Relaxed surfaces of CrV2SiNb4O20 (P2)

Miller indices refer to the conventional cell with roughly a = 9.4 Å, b = 4.1 Å, c = 9.4 Å, beta = 90.1°. A slab's termination, or an adsorbate's site, needn't be the most stable one. Unless it was free, the lattice is the bulk crystal's, which may come from another functional.

A (010) slab (3 Cr, 12 Nb, 60 O, 3 Si and 6 V atoms), relaxed in r2SCAN with the first 28 atoms held:
84
Lattice="9.4079 0 0 0.0047 9.4039 0 0 0 28.8837" pbc="T T F"
Nb 7.109 2.434 13.235
Nb 2.304 6.97 13.235
O 2.303 2.36 13.343
O 7.109 7.044 13.343
O 8.299 0.741 13.502
O 5.56 1.161 13.518
O 5.861 3.937 13.461
O 3.552 5.467 13.461
O 3.853 8.243 13.518
O 1.113 8.663 13.502
O 8.595 3.603 13.553
O 0.817 5.801 13.553
Cr 0 0 14.447
V 4.704 0 14.442
Si 0.002 4.702 14.443
V 4.706 4.702 14.437
O 1.088 3.869 15.333
O 8.324 5.535 15.333
O 3.526 0.833 15.366
O 0.736 1.108 15.39
O 3.932 3.548 15.413
O 5.481 5.856 15.413
O 8.677 8.295 15.39
O 5.886 8.571 15.366
O 7.12 2.35 15.541
O 2.293 7.054 15.541
Nb 2.329 2.44 15.649
Nb 7.084 6.964 15.649
O 7.176 2.352 7.261
O 2.236 7.051 7.261
Nb 7.121 2.435 8.946
Nb 2.291 6.969 8.946
O 5.772 3.884 9.205
O 3.641 5.52 9.205
O 8.322 0.738 9.272
O 5.56 1.092 9.271
O 8.574 3.643 9.328
O 0.838 5.761 9.328
O 3.853 8.311 9.271
O 1.09 8.666 9.272
Cr 0 0 10.227
V 4.704 0 10.216
Si 0.002 4.702 10.222
V 4.706 4.702 10.206
O 3.492 0.915 11.095
O 1.073 3.804 11.091
O 8.339 5.6 11.091
O 5.92 8.489 11.095
O 0.772 1.113 11.157
O 3.831 3.585 11.179
O 5.581 5.819 11.179
O 8.64 8.291 11.157
O 7.119 2.344 11.484
O 2.294 7.06 11.484
Nb 2.321 2.43 11.599
Nb 7.092 6.974 11.599
Nb 7.105 2.434 17.284
Nb 2.308 6.97 17.284
O 2.304 2.352 17.4
O 7.109 7.051 17.4
O 5.869 3.892 17.669
O 3.544 5.512 17.669
O 8.344 0.838 17.762
O 5.668 1.169 17.787
O 8.552 3.596 17.797
O 0.861 5.808 17.797
O 3.744 8.235 17.787
O 1.069 8.566 17.762
V 4.706 4.702 18.639
Cr 0 0 18.695
V 4.704 0 18.67
Si 0.002 4.702 18.663
O 3.61 0.852 19.616
O 3.948 3.588 19.639
O 1.061 3.864 19.556
O 8.352 5.54 19.556
O 5.465 5.816 19.639
O 5.803 8.552 19.616
O 0.801 1.036 19.65
O 8.612 8.368 19.65
Nb 2.327 2.461 19.937
Nb 7.086 6.943 19.937
O 2.288 2.411 21.624
O 7.125 6.993 21.624

A (010) slab (5 Cr, 20 Nb, 100 O, 5 Si and 10 V atoms), relaxed in r2SCAN with the first 52 atoms held:
140
Lattice="9.4079 0 0 0.0047 9.4039 0 0 0 37.0347" pbc="T T F"
O 1.088 3.869 15.333
O 8.324 5.535 15.333
O 3.526 0.833 15.366
O 0.736 1.108 15.39
O 3.932 3.548 15.413
O 5.481 5.856 15.413
O 8.677 8.295 15.39
O 5.886 8.571 15.366
O 7.12 2.35 15.541
O 2.293 7.054 15.541
Nb 2.329 2.44 15.649
Nb 7.084 6.964 15.649
Nb 7.109 2.434 17.31
Nb 2.304 6.97 17.31
O 2.303 2.36 17.418
O 7.109 7.044 17.418
O 5.861 3.937 17.537
O 3.552 5.467 17.537
O 8.299 0.741 17.577
O 5.56 1.161 17.593
O 8.595 3.603 17.629
O 0.817 5.801 17.629
O 3.853 8.243 17.593
O 1.113 8.663 17.577
Cr 0 0 18.523
V 4.704 0 18.518
Si 0.002 4.702 18.519
V 4.706 4.702 18.512
O 3.526 0.833 19.441
O 1.088 3.869 19.408
O 8.324 5.535 19.408
O 5.886 8.571 19.441
O 0.736 1.108 19.466
O 3.932 3.548 19.489
O 5.481 5.856 19.489
O 8.677 8.295 19.466
O 7.12 2.35 19.617
O 2.293 7.054 19.617
Nb 2.329 2.44 19.724
Nb 7.084 6.964 19.724
Nb 7.109 2.434 21.386
Nb 2.304 6.97 21.386
O 2.303 2.36 21.494
O 7.109 7.044 21.494
O 5.861 3.937 21.612
O 3.552 5.467 21.612
O 8.299 0.741 21.653
O 5.56 1.161 21.669
O 8.595 3.603 21.704
O 0.817 5.801 21.704
O 3.853 8.243 21.669
O 1.113 8.663 21.653
O 7.181 2.332 7.257
O 2.232 7.072 7.257
Nb 7.122 2.432 8.941
Nb 2.29 6.972 8.941
O 5.768 3.88 9.188
O 3.644 5.524 9.188
O 8.324 0.738 9.283
O 5.56 1.089 9.276
O 8.573 3.645 9.318
O 0.84 5.759 9.318
O 3.853 8.315 9.276
O 1.088 8.666 9.283
Cr 0 0 10.24
V 4.704 0 10.224
Si 0.002 4.702 10.213
V 4.706 4.702 10.189
O 3.49 0.92 11.1
O 1.073 3.802 11.084
O 8.339 5.602 11.084
O 5.922 8.484 11.1
O 0.775 1.113 11.169
O 3.826 3.588 11.162
O 5.587 5.816 11.162
O 8.638 8.291 11.169
O 7.12 2.345 11.453
O 2.293 7.059 11.453
Nb 2.322 2.435 11.607
Nb 7.091 6.969 11.607
Nb 7.108 2.436 13.203
Nb 2.304 6.968 13.203
O 2.314 2.382 13.356
O 5.843 3.934 13.438
O 3.569 5.469 13.438
O 7.098 7.021 13.356
O 8.307 0.739 13.487
O 5.554 1.144 13.489
O 8.597 3.615 13.532
O 0.815 5.789 13.532
O 3.858 8.26 13.489
O 1.106 8.665 13.487
Cr 0 0 14.443
V 4.704 0 14.436
Si 0.002 4.702 14.438
V 4.706 4.702 14.431
Cr 0 0 22.602
V 4.704 0 22.598
Si 0.002 4.702 22.6
V 4.706 4.702 22.593
O 3.544 0.83 23.543
O 1.077 3.873 23.507
O 8.335 5.531 23.507
O 5.869 8.574 23.543
O 0.737 1.098 23.557
O 3.935 3.561 23.586
O 5.477 5.843 23.586
O 8.675 8.306 23.557
O 7.117 2.375 23.678
O 2.295 7.029 23.678
Nb 2.329 2.443 23.831
Nb 7.084 6.961 23.831
Nb 7.105 2.44 25.427
Nb 2.308 6.964 25.427
O 2.304 2.353 25.581
O 7.108 7.051 25.581
O 5.87 3.891 25.833
O 3.543 5.513 25.833
O 8.347 0.843 25.903
O 5.675 1.171 25.931
O 3.738 8.233 25.931
O 1.066 8.561 25.903
O 8.55 3.596 25.958
O 0.863 5.808 25.958
Cr 0 0 26.836
V 4.704 0 26.811
Si 0.002 4.702 26.823
V 4.706 4.702 26.803
O 1.06 3.863 27.718
O 8.353 5.541 27.718
O 3.615 0.853 27.76
O 0.804 1.032 27.793
O 3.946 3.589 27.803
O 5.466 5.815 27.803
O 8.608 8.372 27.793
O 5.798 8.551 27.76
Nb 2.326 2.458 28.093
Nb 7.087 6.946 28.093
O 2.286 2.395 29.78
O 7.126 7.009 29.78
